Relaxed crystal structures

EuMgTcH6 (F-43m), relaxed in r2SCAN:
{"group": "F-43m", "cell": {"a": 7.06}, "sites": [["Eu", "4a", 0, 0, 0], ["Mg", "4b", 0.5, 0.5, 0.5], ["Tc", "4c", 0.25, 0.25, 0.25], ["H", "24g", 0.0021, 0.25, 0.25]]}

EuMg2H6 (P4/mmm), relaxed in r2SCAN:
{"group": "P4/mmm", "cell": {"a": 3.726, "c": 7.962}, "sites": [["Eu", "1a", 0, 0, 0], ["Mg", "2h", 0.5, 0.5, 0.2738], ["H", "1c", 0.5, 0.5, 0], ["H", "1d", 0.5, 0.5, 0.5], ["H", "4i", 0, 0.5, 0.208]]}

MgH2 (Pnma), relaxed in r2SCAN:
{"group": "Pnma", "cell": {"a": 5.241, "b": 3.117, "c": 5.987}, "sites": [["Mg", "4c", 0.2482, 0.25, 0.1011], ["H", "4c", 0.3615, 0.25, 0.4232], ["H", "4c", 0.9806, 0.25, 0.6642]]}

EuH3 (Fm-3m), relaxed in r2SCAN:
{"group": "Fm-3m", "cell": {"a": 5.349}, "sites": [["Eu", "4a", 0, 0, 0], ["H", "4b", 0.5, 0.5, 0.5], ["H", "8c", 0.25, 0.25, 0.25]]}

TcH (P63/mmc), relaxed in r2SCAN:
{"group": "P6_3/mmc", "cell": {"a": 2.862, "c": 4.494}, "sites": [["Tc", "2c", "1/3", "2/3", 0.25], ["H", "2a", 0, 0, 0]]}

Mg2TcH7 (C2/c), relaxed in r2SCAN:
{"group": "C2/c", "cell": {"a": 8.455, "b": 4.912, "c": 9.762, "beta": 125.56}, "sites": [["Tc", "4e", 0, 0.0104, 0.25], ["Mg", "8f", 0.2463, -0.0402, 0.6317], ["H", "8f", 0.2502, 0.0108, 0.3518], ["H", "4e", 0, 0.348, 0.25], ["H", "8f", 0.0304, 0.1406, 0.4233], ["H", "8f", 0.023, 0.7369, 0.3673]]}

EuTcH8 (I4mm), relaxed in r2SCAN:
{"group": "I4mm", "cell": {"a": 4.871, "c": 7.481}, "sites": [["Tc", "2a", 0, 0, 0], ["Eu", "2a", 0, 0, 0.4272], ["H", "8c", 0.1975, 0.1975, 0.1327], ["H", "8d", 0.3095, 0, 0.8994]]}

Mg3Tc2H15 (R3), relaxed in r2SCAN:
{"group": "R3", "cell": {"a": 4.922, "c": 26.733}, "sites": [["Tc", "3a", 0, 0, 0], ["Tc", "3a", 0, 0, 0.5009], ["Mg", "3a", 0, 0, 0.3517], ["Mg", "3a", 0, 0, 0.6489], ["Mg", "3a", 0, 0, 0.8351], ["H", "9b", 0.3256, 0.267, 0.0357], ["H", "9b", 0.0598, 0.3269, 0.9647], ["H", "9b", 0.0949, 0.2659, 0.5468], ["H", "9b", 0.0942, 0.2684, 0.4554], ["H", "9b", 0.3816, 0.2337, 0.5011]]}

Mg3MoRhH15 (R3), no spin, relaxed in r2SCAN:
{"group": "R3", "cell": {"a": 4.838, "c": 24.99}, "sites": [["Rh", "3a", 0, 0, 0], ["Mo", "3a", 0, 0, 0.4987], ["Mg", "3a", 0, 0, 0.3771], ["Mg", "3a", 0, 0, 0.6228], ["Mg", "3a", 0, 0, 0.8333], ["H", "9b", 0.3112, 0.2191, 0.038], ["H", "9b", 0.0957, 0.3169, 0.9629], ["H", "9b", 0.0714, 0.2787, 0.5488], ["H", "9b", 0.0756, 0.2843, 0.4489], ["H", "9b", 0.3932, 0.2722, 0.4993]]}

EuTcH8 (Amm2), relaxed in r2SCAN:
{"group": "Amm2", "cell": {"a": 4.635, "b": 4.819, "c": 7.998}, "sites": [["Tc", "2a", 0, 0, 0], ["Eu", "2b", 0.5, 0, 0.3482], ["H", "8f", 0.249, 0.2118, 0.0901], ["H", "4c", 0.2477, 0, 0.8455], ["H", "4d", 0, 0.3011, 0.9029]]}

Mg2TcH7 (I4/mmm), relaxed in r2SCAN:
{"group": "I4/mmm", "cell": {"a": 4.521, "c": 7.298}, "sites": [["Mg", "4d", 0, 0.5, 0.25], ["Tc", "2a", 0, 0, 0], ["H", "2b", 0, 0, 0.5], ["H", "4e", 0, 0, 0.2358], ["H", "8h", 0.2742, 0.2742, 0]]}

EuTcH8 (I4mm), relaxed in HSE06:
{"group": "I4mm", "cell": {"a": 4.991, "c": 7.688}, "sites": [["Tc", "2a", 0, 0, 0], ["Eu", "2a", 0, 0, 0.4324], ["H", "8c", 0.1886, 0.1886, 0.1317], ["H", "8d", 0.3063, 0, 0.9089]]}

EuTcH8 (C2/m), relaxed in r2SCAN:
{"group": "C2/m", "cell": {"a": 7.008, "b": 7.295, "c": 6.854, "beta": 106.01}, "sites": [["Eu", "4i", 0.2051, 0, 0.2989], ["Tc", "4i", 0.3182, 0, 0.7967], ["H", "4i", 0.1348, 0, 0.9191], ["H", "4i", 0.4152, 0, 0.07], ["H", "8j", 0.0655, 0.3685, 0.3392], ["H", "8j", 0.1451, 0.1248, 0.6383], ["H", "8j", 0.1769, 0.2871, 0.1165]]}

MgTcH8 (P-1), relaxed in r2SCAN:
{"group": "P-1", "cell": {"a": 5.088, "b": 5.13, "c": 7.19, "alpha": 107.42, "beta": 87.76, "gamma": 117.64}, "sites": [["Mg", "2i", 0.2696, 0.1, 0.3279], ["Tc", "2i", 0.357, 0.3165, 0.7793], ["H", "2i", 0.1547, 0.2942, 0.5958], ["H", "2i", 0.0739, 0.3713, 0.8619], ["H", "2i", 0.1091, 0.0038, 0.8378], ["H", "2i", 0.3053, 1.0123, 0.5907], ["H", "2i", 0.3667, 0.6524, 0.7991], ["H", "2i", 0.3274, 0.3748, 0.0407], ["H", "2i", 0.4458, 0.8483, 0.1697], ["H", "2i", 0.3347, 0.5237, 0.3362]]}
